Relaxed surfaces of OsTeS2IrSb (Pca21)

Miller indices refer to the conventional cell with roughly a = 6.0 Å, b = 12.1 Å, c = 6.1 Å. A slab's termination, or an adsorbate's site, needn't be the most stable one. Unless it was free, the lattice is the bulk crystal's, which may come from another functional.

A (010) slab (4 Ir, 4 Os, 8 S, 4 Sb and 4 Te atoms), relaxed in r2SCAN+rVV10 with the first 12 atoms held:
24
Lattice="6.0564 0 0 0 6.0521 0 0 0 24.9452" pbc="T T F"
Sb 0.788 3.752 10.264
Sb 3.816 5.326 10.264
Ir 0.078 0.059 11.077
Ir 3.106 2.967 11.077
S 2.387 0.7 11.73
S 5.415 2.326 11.73
S 2.341 3.765 13.238
S 5.369 5.313 13.238
Os 0.081 3.107 13.893
Os 3.109 5.971 13.893
Te 0.793 0.738 14.674
Te 3.821 2.288 14.674
S 2.248 3.806 7.251
S 5.276 5.272 7.251
Ir 0.077 3.172 7.945
Ir 3.105 5.907 7.945
Sb 0.753 0.725 8.563
Sb 3.781 2.301 8.563
Te 0.812 3.771 16.41
Te 3.84 5.308 16.41
Os 0.14 0.166 17.003
Os 3.168 2.86 17.003
S 2.273 0.814 17.686
S 5.301 2.212 17.686

A (010) slab (4 Ir, 4 Os, 8 S, 4 Sb and 4 Te atoms), relaxed in r2SCAN+rVV10:
24
Lattice="6.0564 0 0 0 6.0521 0 0 0 24.8076" pbc="T T F"
Te 0.823 3.751 7.139
Te 3.851 5.328 7.139
Os 0.049 0.057 8.108
Os 3.078 2.969 8.108
S 2.318 0.757 8.617
S 5.346 2.269 8.617
S 2.394 3.734 10.119
S 5.422 5.344 10.119
Ir 0.087 3.096 10.776
Ir 3.115 5.982 10.776
Sb 0.797 0.73 11.605
Sb 3.825 2.296 11.605
Sb 0.797 3.756 13.203
Sb 3.825 5.322 13.203
Ir 0.087 0.07 14.031
Ir 3.115 2.956 14.031
S 2.394 0.708 14.689
S 5.422 2.318 14.689
S 2.318 3.783 16.191
S 5.346 5.295 16.191
Os 0.049 3.083 16.7
Os 3.078 5.995 16.7
Te 0.823 0.725 17.668
Te 3.851 2.301 17.668

A (001) slab (8 Ir, 8 Os, 16 S, 8 Sb and 8 Te atoms), relaxed in r2SCAN+rVV10 with the first 24 atoms held:
48
Lattice="6.0521 0 0 0 12.0736 0 0 0 24.9446" pbc="T T F"
S 0.739 2.259 10.218
S 3.765 9.815 10.218
S 3.726 3.767 10.264
S 0.7 8.307 10.264
Os 2.945 1.604 10.986
Ir 5.993 4.419 10.983
Ir 2.967 7.654 10.983
Os 5.971 10.47 10.986
Te 5.314 0.823 11.698
Sb 2.3 5.233 11.693
Sb 5.326 6.841 11.693
Te 2.288 11.251 11.698
S 2.287 2.259 13.246
S 5.313 9.815 13.246
S 5.352 3.767 13.292
S 2.326 8.307 13.292
Os 0.081 1.604 14.014
Ir 3.085 4.419 14.011
Ir 0.059 7.654 14.011
Os 3.107 10.47 14.014
Te 3.764 0.823 14.726
Sb 0.726 5.233 14.721
Sb 3.752 6.841 14.721
Te 0.738 11.251 14.726
S 2.245 2.32 7.334
S 5.271 9.754 7.334
S 5.311 3.717 7.368
S 2.285 8.357 7.368
Os 0.157 1.698 8.109
Ir 3.161 4.334 8.123
Ir 0.135 7.74 8.123
Os 3.183 10.376 8.109
Te 3.805 0.805 8.61
Sb 0.771 5.245 8.629
Sb 3.797 6.828 8.629
Te 0.779 11.268 8.61
S 0.682 2.264 16.287
S 3.709 9.81 16.287
S 3.639 3.771 16.35
S 0.613 8.302 16.35
Os 2.895 1.587 16.911
Ir 5.903 4.439 16.901
Ir 2.877 7.634 16.901
Os 5.921 10.486 16.911
Te 5.202 0.817 17.841
Te 2.176 11.257 17.841
Sb 2.122 5.255 17.85
Sb 5.148 6.818 17.85

A (100) slab (8 Ir, 8 Os, 16 S, 8 Sb and 8 Te atoms), relaxed in r2SCAN+rVV10:
48
Lattice="6.0564 0 0 0 12.0736 0 0 0 24.9369" pbc="T T F"
Te 0.782 0.777 7.094
Sb 0.841 6.765 7.142
S 2.328 3.724 7.322
S 2.252 9.733 7.354
Ir 0.147 4.424 8.008
Os 0.153 10.488 7.987
Os 3.041 1.667 8.127
Ir 3.042 7.708 8.163
S 5.346 2.259 8.627
Sb 3.832 5.254 8.596
S 5.43 8.311 8.591
Te 3.825 11.286 8.592
S 2.325 2.236 10.184
Te 0.801 11.273 10.24
Sb 0.819 5.268 10.26
S 2.401 8.313 10.259
Os 0.084 1.604 10.852
Ir 0.085 7.662 10.895
Ir 3.127 4.418 11
Os 3.113 10.461 11.022
S 5.424 3.769 11.645
Te 3.821 0.827 11.701
Sb 3.831 6.835 11.681
S 5.365 9.818 11.703
Te 0.793 0.827 13.236
S 2.337 9.818 13.233
S 2.395 3.769 13.292
Sb 0.803 6.835 13.256
Ir 0.098 4.418 13.937
Os 0.085 10.461 13.914
Ir 3.113 7.662 14.042
Os 3.112 1.604 14.085
Sb 3.847 5.268 14.677
S 5.429 8.313 14.678
Te 3.83 11.273 14.697
S 5.353 2.236 14.753
S 2.317 2.259 16.31
Sb 0.803 5.254 16.341
S 2.401 8.311 16.346
Te 0.797 11.286 16.345
Os 0.013 1.667 16.81
Ir 0.014 7.708 16.774
Ir 3.175 4.424 16.929
Os 3.181 10.488 16.95
S 5.356 3.724 17.615
S 5.28 9.733 17.583
Te 3.81 0.777 17.843
Sb 3.869 6.765 17.795

A (110) slab (8 Ir, 8 Os, 16 S, 8 Sb and 8 Te atoms), relaxed in r2SCAN+rVV10:
48
Lattice="6.0564 0 0 0 13.5055 0 0 0 24.6194" pbc="T T F"
Te 3.423 0.474 7.114
S 2.393 10.466 7.251
Sb 3.951 8.546 7.777
S 2.219 4.925 7.924
Ir 0.186 9.807 7.908
Os 3.306 2.859 8.104
Te 0.781 13.256 8.366
S 5.473 3.027 8.542
Ir 0.093 5.263 8.897
Os 3.105 12.038 8.988
Sb 0.833 7.77 9.29
S 5.237 11.127 9.338
Sb 3.773 5.698 9.815
S 2.373 2.352 10.046
Os 0.165 1.504 10.219
Ir 3.13 8.179 10.329
Te 3.879 0.37 10.65
S 2.348 10.479 10.612
S 5.419 8.458 11.217
Sb 0.759 4.981 11.342
Os 0.081 10.768 11.48
Ir 3.078 3.913 11.657
S 5.401 3.032 11.938
Te 0.808 13.228 11.994
Te 3.837 11.071 12.625
S 2.373 7.762 12.681
Ir 0.05 6.88 12.962
Os 3.109 0.026 13.139
Sb 3.787 5.813 13.277
S 2.391 2.335 13.403
S 5.376 0.314 14.007
Te 0.851 10.423 13.97
Ir 0.102 2.614 14.29
Os 3.193 9.29 14.4
S 5.401 8.441 14.573
Sb 0.745 5.095 14.804
Sb 3.861 3.023 15.329
S 2.209 13.172 15.282
Os 0.077 12.26 15.631
Ir 3.121 5.531 15.723
S 2.445 7.767 16.077
Te 3.809 11.043 16.253
Os 0.277 7.935 16.515
Ir 3.214 0.987 16.711
S 5.247 5.869 16.695
Sb 0.923 2.248 16.842
S 5.422 0.328 17.369
Te 0.395 10.32 17.505
